Relaxed surfaces of Sr2Ti6O13 (C2/m)

Miller indices refer to the conventional cell with roughly a = 15.2 Å, b = 3.8 Å, c = 9.2 Å, beta = 99.2°. A slab's termination, or an adsorbate's site, needn't be the most stable one. Unless it was free, the lattice is the bulk crystal's, which may come from another functional.

A (20-1) slab with H added as an adsorbate (1 H, 52 O, 8 Sr and 24 Ti atoms, net moment 1 μB), relaxed in r2SCAN+U with the first 26 atoms held:
85
Lattice="7.7878 0 0 1.9475 10.8797 0 0 0 26.6507" pbc="T T F"
O 3.889 7.205 6.514
O 7.783 7.205 6.513
O 3.888 1.479 6.745
O 7.784 1.479 6.744
Sr 1.942 5.773 7.274
Sr 5.836 5.768 7.274
Ti 1.943 10.568 7.328
Ti 5.837 10.568 7.328
O 3.89 10.228 7.549
O 7.784 10.228 7.547
O 3.889 4.234 7.88
O 7.786 4.234 7.881
Ti 3.89 8.262 7.903
Ti 7.782 8.262 7.902
O 1.942 8.556 7.977
O 5.837 8.556 7.976
Ti 3.888 2.46 8.254
Ti 7.783 2.458 8.254
O 1.942 2.227 8.755
O 5.836 2.227 8.754
O 3.892 6.798 9.117
O 7.783 6.797 9.116
O 3.889 0.436 9.194
O 7.783 0.437 9.194
Ti 1.943 0.168 9.682
Ti 5.836 0.169 9.682
O 5.838 4.95 9.823
O 1.944 4.98 9.853
Ti 3.891 5.113 9.988
Ti 7.782 5.12 9.99
O 3.888 9.336 10.127
O 7.784 9.33 10.116
O 3.882 3.115 10.307
O 7.791 3.118 10.322
Ti 1.947 3.091 10.713
Ti 5.833 3.056 10.653
Sr 5.834 7.906 10.931
Sr 1.939 7.906 10.952
O 1.945 1.115 11.239
O 5.829 1.087 11.229
O 7.739 5.912 11.644
O 3.941 5.873 11.658
O 5.834 3.324 12.531
O 1.954 3.467 12.543
O 3.875 8.229 12.885
O 7.795 8.278 12.894
Sr 3.874 1.37 13.233
Sr 7.818 1.459 13.179
Ti 3.893 6.262 13.503
Ti 7.768 6.32 13.49
O 1.94 6.241 13.847
O 5.829 6.169 13.941
O 1.881 0.029 14.02
O 5.908 0.087 14.055
Ti 5.851 4.199 14.084
Ti 1.927 4.25 14.231
O 7.763 4.482 14.346
O 3.912 4.37 14.398
Ti 3.883 9.181 14.423
Ti 7.791 9.228 14.443
O 5.837 9.029 14.833
O 1.747 2.567 15.04
O 1.944 8.958 14.969
O 5.98 2.705 15.191
O 3.876 7.198 15.406
O 7.795 7.223 15.406
O 3.889 0.995 15.921
Ti 1.933 6.928 15.913
Ti 5.839 7.147 15.938
Ti 1.991 1.085 16.233
O 7.782 0.75 16.287
Ti 5.794 1.086 16.26
O 1.938 5.131 16.261
O 3.974 9.981 16.633
O 7.702 9.973 16.611
Ti 5.835 9.452 16.844
Ti 1.948 9.699 16.838
Sr 7.793 3.523 16.901
Sr 3.915 3.591 16.929
O 5.868 5.291 16.949
O 1.942 7.896 17.419
O 2.01 2.131 17.628
O 5.768 2.048 17.7
O 5.841 7.847 17.71
H 5.875 5.769 17.795

A (20-1) slab with H added as an adsorbate (1 H, 52 O, 8 Sr and 24 Ti atoms, net moment 1 μB), relaxed in r2SCAN+U with the first 26 atoms held:
85
Lattice="7.7878 0 0 1.9475 10.8797 0 0 0 26.6507" pbc="T T F"
O 3.889 7.205 6.514
O 7.783 7.205 6.513
O 3.888 1.479 6.745
O 7.784 1.479 6.744
Sr 1.942 5.773 7.274
Sr 5.836 5.768 7.274
Ti 1.943 10.568 7.328
Ti 5.837 10.568 7.328
O 3.89 10.228 7.549
O 7.784 10.228 7.547
O 3.889 4.234 7.88
O 7.786 4.234 7.881
Ti 3.89 8.262 7.903
Ti 7.782 8.262 7.902
O 1.942 8.556 7.977
O 5.837 8.556 7.976
Ti 3.888 2.46 8.254
Ti 7.783 2.458 8.254
O 1.942 2.227 8.755
O 5.836 2.227 8.754
O 3.892 6.798 9.117
O 7.783 6.797 9.116
O 3.889 0.436 9.194
O 7.783 0.437 9.194
Ti 1.943 0.168 9.682
Ti 5.836 0.169 9.682
O 1.943 4.96 9.814
O 5.838 4.963 9.816
Ti 3.888 5.096 9.956
Ti 7.786 5.098 9.957
O 3.892 9.335 10.128
O 7.779 9.336 10.128
O 3.889 3.102 10.308
O 7.783 3.104 10.316
Ti 1.944 3.082 10.692
Ti 5.834 3.083 10.693
Sr 5.832 7.877 10.928
Sr 1.942 7.899 10.96
O 1.946 1.105 11.239
O 5.83 1.105 11.239
O 3.892 5.863 11.626
O 7.786 5.88 11.621
O 1.952 3.439 12.52
O 5.827 3.434 12.523
O 3.865 8.196 12.905
O 7.817 8.206 12.911
Sr 3.892 1.403 13.207
Sr 7.789 1.428 13.187
Ti 7.79 6.243 13.449
Ti 3.887 6.222 13.456
O 1.943 6.205 13.837
O 5.841 6.21 13.822
O 3.87 10.849 14.038
O 7.811 10.859 14.048
Ti 1.941 4.209 14.199
Ti 5.842 4.213 14.198
O 7.784 4.394 14.321
O 3.891 4.314 14.353
Ti 3.919 9.132 14.458
Ti 7.757 9.14 14.47
O 5.838 8.876 14.907
O 1.839 2.5 15.016
O 5.94 2.511 15.028
O 1.947 8.883 15.001
O 3.895 7.087 15.387
O 7.783 7.099 15.392
Ti 1.945 6.868 15.895
Ti 5.841 6.889 15.859
O 3.892 0.774 16.107
Ti 1.955 1.055 16.246
Ti 5.829 1.055 16.246
O 5.838 5.114 16.248
O 7.786 0.692 16.279
O 1.946 5.082 16.254
O 3.966 9.929 16.631
O 7.712 9.926 16.625
Sr 3.894 3.585 16.934
Sr 7.785 3.55 16.864
Ti 1.947 9.618 16.855
Ti 5.837 9.679 17.018
O 1.948 7.818 17.42
O 5.836 7.886 17.379
O 1.964 2.143 17.602
O 5.821 2.14 17.606
H 5.842 10.354 18.594

A (20-1) slab with H added as an adsorbate (1 H, 52 O, 8 Sr and 24 Ti atoms, net moment 1 μB), relaxed in r2SCAN+U with the first 26 atoms held:
85
Lattice="7.7878 0 0 1.9475 10.8797 0 0 0 26.6507" pbc="T T F"
O 3.889 7.205 6.514
O 7.783 7.205 6.513
O 3.888 1.479 6.745
O 7.784 1.479 6.744
Sr 1.942 5.773 7.274
Sr 5.836 5.768 7.274
Ti 1.943 10.568 7.328
Ti 5.837 10.568 7.328
O 3.89 10.228 7.549
O 7.784 10.228 7.547
O 3.889 4.234 7.88
O 7.786 4.234 7.881
Ti 3.89 8.262 7.903
Ti 7.782 8.262 7.902
O 1.942 8.556 7.977
O 5.837 8.556 7.976
Ti 3.888 2.46 8.254
Ti 7.783 2.458 8.254
O 1.942 2.227 8.755
O 5.836 2.227 8.754
O 3.892 6.798 9.117
O 7.783 6.797 9.116
O 3.889 0.436 9.194
O 7.783 0.437 9.194
Ti 1.943 0.168 9.682
Ti 5.836 0.169 9.682
O 1.943 4.964 9.828
O 5.837 4.956 9.815
Ti 3.891 5.098 9.961
Ti 7.783 5.098 9.963
O 3.889 9.333 10.122
O 7.783 9.333 10.12
O 3.886 3.107 10.314
O 7.785 3.105 10.309
Ti 1.939 3.08 10.701
Ti 5.838 3.075 10.692
Sr 1.941 7.882 10.923
Sr 5.838 7.88 10.917
O 1.943 1.105 11.241
O 5.834 1.099 11.242
O 3.909 5.904 11.619
O 7.769 5.887 11.63
O 5.833 3.436 12.521
O 1.939 3.452 12.517
O 7.785 8.237 12.886
O 3.89 8.25 12.889
Sr 3.893 1.432 13.2
Sr 7.787 1.422 13.256
Ti 3.899 6.252 13.448
Ti 7.78 6.225 13.463
O 1.944 6.227 13.773
O 5.839 6.236 13.806
O 3.906 10.866 14.08
O 7.773 10.864 14.101
Ti 1.95 4.237 14.203
Ti 5.827 4.246 14.172
O 7.777 4.33 14.33
O 3.891 4.409 14.308
Ti 3.901 9.131 14.45
Ti 7.778 9.114 14.44
O 2.051 2.512 14.997
O 5.731 2.549 15.038
O 1.942 8.892 15.004
O 5.843 8.956 14.993
O 3.959 7.163 15.354
O 7.723 7.159 15.373
Ti 1.97 6.847 15.812
Ti 5.841 6.904 15.901
O 7.782 0.875 16.06
Ti 1.94 1.096 16.239
O 1.935 5.031 16.202
O 3.892 0.746 16.26
Ti 5.839 1.104 16.25
O 5.832 5.119 16.259
O 3.839 10.008 16.737
Sr 3.892 3.572 16.84
Ti 1.936 9.743 16.838
O 7.841 10.017 16.797
Sr 7.777 3.605 16.882
Ti 5.842 9.675 16.874
O 5.78 7.873 17.437
O 1.919 2.164 17.618
O 5.86 2.16 17.637
O 2.106 7.842 17.614
H 2.961 7.738 18.049

A (20-1) slab with H added as an adsorbate (1 H, 52 O, 8 Sr and 24 Ti atoms, net moment 1 μB), relaxed in r2SCAN+U with the first 26 atoms held:
85
Lattice="7.7878 0 0 1.9475 10.8797 0 0 0 26.6507" pbc="T T F"
O 3.889 7.205 6.514
O 7.783 7.205 6.513
O 3.888 1.479 6.745
O 7.784 1.479 6.744
Sr 1.942 5.773 7.274
Sr 5.836 5.768 7.274
Ti 1.943 10.568 7.328
Ti 5.837 10.568 7.328
O 3.89 10.228 7.549
O 7.784 10.228 7.547
O 3.889 4.234 7.88
O 7.786 4.234 7.881
Ti 3.89 8.262 7.903
Ti 7.782 8.262 7.902
O 1.942 8.556 7.977
O 5.837 8.556 7.976
Ti 3.888 2.46 8.254
Ti 7.783 2.458 8.254
O 1.942 2.227 8.755
O 5.836 2.227 8.754
O 3.892 6.798 9.117
O 7.783 6.797 9.116
O 3.889 0.436 9.194
O 7.783 0.437 9.194
Ti 1.943 0.168 9.682
Ti 5.836 0.169 9.682
O 1.943 4.967 9.821
O 5.838 4.959 9.825
Ti 3.893 5.102 9.961
Ti 7.782 5.108 9.97
O 3.888 9.337 10.131
O 7.783 9.333 10.126
O 3.89 3.106 10.318
O 7.782 3.109 10.319
Ti 1.942 3.092 10.684
Ti 5.836 3.081 10.707
Sr 1.935 7.896 10.95
Sr 5.839 7.897 10.954
O 1.94 1.106 11.241
O 5.838 1.092 11.241
O 3.897 5.896 11.623
O 7.781 5.921 11.62
O 1.937 3.436 12.513
O 5.84 3.393 12.54
O 3.892 8.238 12.906
O 7.78 8.269 12.946
Sr 3.86 1.444 13.16
Sr 7.817 1.445 13.15
Ti 3.886 6.251 13.452
Ti 7.78 6.271 13.462
O 1.949 6.241 13.823
O 5.828 6.232 13.833
O 5.833 0.053 14.122
O 3.892 10.874 14.053
Ti 1.95 4.245 14.182
Ti 5.843 4.225 14.209
O 3.895 4.393 14.315
O 7.783 4.371 14.319
Ti 3.892 9.145 14.465
Ti 7.78 9.157 14.525
O 1.974 2.532 15.026
O 1.955 8.892 14.974
O 5.825 8.906 14.975
O 5.814 2.653 15.167
O 3.886 7.115 15.388
O 7.787 7.106 15.393
Ti 1.948 6.868 15.891
Ti 5.831 6.879 15.905
Ti 5.837 0.929 16.07
O 3.89 0.757 16.233
O 7.786 0.763 16.201
O 1.948 5.083 16.234
Ti 1.941 1.066 16.257
O 5.835 5.127 16.295
O 7.789 9.83 16.621
O 3.888 10.002 16.691
Sr 3.904 3.537 16.827
Sr 7.771 3.551 16.827
Ti 1.96 9.61 16.853
Ti 5.823 9.629 16.857
O 1.956 7.811 17.419
O 5.827 7.832 17.427
O 1.931 2.145 17.635
O 5.847 2.202 17.806
H 5.849 1.743 18.649

A (20-1) slab with H added as an adsorbate (1 H, 52 O, 8 Sr and 24 Ti atoms, net moment 1 μB), relaxed in r2SCAN+U with the first 26 atoms held:
85
Lattice="7.7878 0 0 1.9475 10.8797 0 0 0 26.6507" pbc="T T F"
O 3.889 7.205 6.514
O 7.783 7.205 6.513
O 3.888 1.479 6.745
O 7.784 1.479 6.744
Sr 1.942 5.773 7.274
Sr 5.836 5.768 7.274
Ti 1.943 10.568 7.328
Ti 5.837 10.568 7.328
O 3.89 10.228 7.549
O 7.784 10.228 7.547
O 3.889 4.234 7.88
O 7.786 4.234 7.881
Ti 3.89 8.262 7.903
Ti 7.782 8.262 7.902
O 1.942 8.556 7.977
O 5.837 8.556 7.976
Ti 3.888 2.46 8.254
Ti 7.783 2.458 8.254
O 1.942 2.227 8.755
O 5.836 2.227 8.754
O 3.892 6.798 9.117
O 7.783 6.797 9.116
O 3.889 0.436 9.194
O 7.783 0.437 9.194
Ti 1.943 0.168 9.682
Ti 5.836 0.169 9.682
O 1.944 4.969 9.829
O 5.836 4.957 9.822
Ti 3.893 5.098 9.959
Ti 7.78 5.106 9.967
O 3.886 9.336 10.13
O 7.784 9.329 10.116
O 3.887 3.104 10.321
O 7.786 3.11 10.317
Ti 1.941 3.093 10.696
Ti 5.839 3.078 10.706
Sr 1.927 7.888 10.924
Sr 5.842 7.899 10.938
O 1.936 1.108 11.236
O 5.844 1.088 11.241
O 3.908 5.901 11.635
O 7.765 5.933 11.613
O 1.935 3.428 12.507
O 5.839 3.394 12.54
O 3.914 8.239 12.913
O 7.77 8.309 12.918
Sr 7.837 1.448 13.187
Sr 3.87 1.488 13.171
Ti 3.867 6.286 13.441
Ti 7.779 6.28 13.453
O 1.967 6.298 13.744
O 5.803 6.258 13.807
O 3.921 10.878 14.042
O 5.812 0.06 14.147
Ti 5.857 4.239 14.199
Ti 1.966 4.29 14.181
O 7.766 4.371 14.321
O 3.925 4.487 14.288
Ti 3.9 9.166 14.471
Ti 7.784 9.157 14.489
O 2.091 2.527 15.019
O 1.951 8.925 14.97
O 5.834 8.948 14.997
O 5.724 2.681 15.158
O 7.777 7.147 15.366
O 3.89 7.152 15.374
Ti 1.947 6.923 15.911
Ti 5.827 6.909 15.897
O 7.793 0.887 16.092
Ti 5.849 0.973 16.083
O 1.946 5.111 16.18
O 3.899 0.737 16.327
Ti 1.94 1.12 16.256
O 5.844 5.163 16.288
O 7.847 9.875 16.72
O 3.837 9.997 16.697
Sr 3.894 3.588 16.815
Sr 7.779 3.598 16.822
Ti 1.953 9.642 16.868
Ti 5.835 9.659 16.882
O 5.811 7.856 17.426
O 1.96 7.751 17.454
O 1.918 2.189 17.638
O 5.859 2.262 17.801
H 5.861 1.822 18.653

A (20-1) slab (52 O, 8 Sr and 24 Ti atoms), relaxed in r2SCAN+U with the first 26 atoms held:
84
Lattice="7.7878 0 0 1.9475 10.8797 0 0 0 26.6507" pbc="T T F"
O 3.889 7.205 6.514
O 7.783 7.205 6.513
O 3.888 1.479 6.745
O 7.784 1.479 6.744
Sr 1.942 5.773 7.274
Sr 5.836 5.768 7.274
Ti 1.943 10.568 7.328
Ti 5.837 10.568 7.328
O 3.89 10.228 7.549
O 7.784 10.228 7.547
O 3.889 4.234 7.88
O 7.786 4.234 7.881
Ti 3.89 8.262 7.903
Ti 7.782 8.262 7.902
O 1.942 8.556 7.977
O 5.837 8.556 7.976
Ti 3.888 2.46 8.254
Ti 7.783 2.458 8.254
O 1.942 2.227 8.755
O 5.836 2.227 8.754
O 3.892 6.798 9.117
O 7.783 6.797 9.116
O 3.889 0.436 9.194
O 7.783 0.437 9.194
Ti 1.943 0.168 9.682
Ti 5.836 0.169 9.682
O 1.944 4.963 9.825
O 5.836 4.955 9.81
Ti 3.892 5.097 9.956
Ti 7.783 5.096 9.956
O 3.888 9.333 10.125
O 7.784 9.333 10.123
O 3.887 3.105 10.315
O 7.785 3.104 10.308
Ti 1.94 3.08 10.701
Ti 5.838 3.077 10.694
Sr 1.939 7.886 10.93
Sr 5.839 7.886 10.929
O 1.941 1.106 11.239
O 5.837 1.103 11.239
O 3.91 5.896 11.619
O 7.765 5.88 11.624
O 1.937 3.446 12.521
O 5.838 3.443 12.521
O 3.893 8.234 12.899
O 7.78 8.222 12.894
Sr 3.89 1.44 13.208
Sr 7.786 1.42 13.254
Ti 3.887 6.243 13.444
Ti 7.786 6.218 13.454
O 1.945 6.224 13.781
O 5.835 6.228 13.827
O 3.912 10.861 14.064
O 7.764 10.856 14.064
Ti 1.952 4.242 14.198
Ti 5.83 4.231 14.186
O 7.779 4.324 14.341
O 3.893 4.408 14.311
Ti 7.782 9.125 14.443
Ti 3.892 9.134 14.454
O 2.063 2.525 15.021
O 5.719 2.532 15.029
O 1.941 8.893 14.969
O 5.838 8.911 14.984
O 3.896 7.124 15.377
O 7.778 7.111 15.375
Ti 1.945 6.895 15.914
Ti 5.835 6.882 15.893
O 7.784 0.878 16.052
Ti 1.93 1.084 16.242
Ti 5.852 1.084 16.249
O 1.944 5.083 16.216
O 3.891 0.725 16.261
O 5.834 5.104 16.258
O 3.833 9.979 16.696
O 7.843 9.986 16.715
Sr 3.887 3.559 16.855
Sr 7.787 3.594 16.9
Ti 1.943 9.647 16.85
Ti 5.84 9.655 16.856
O 1.94 7.759 17.44
O 5.84 7.849 17.409
O 1.917 2.147 17.626
O 5.864 2.147 17.631
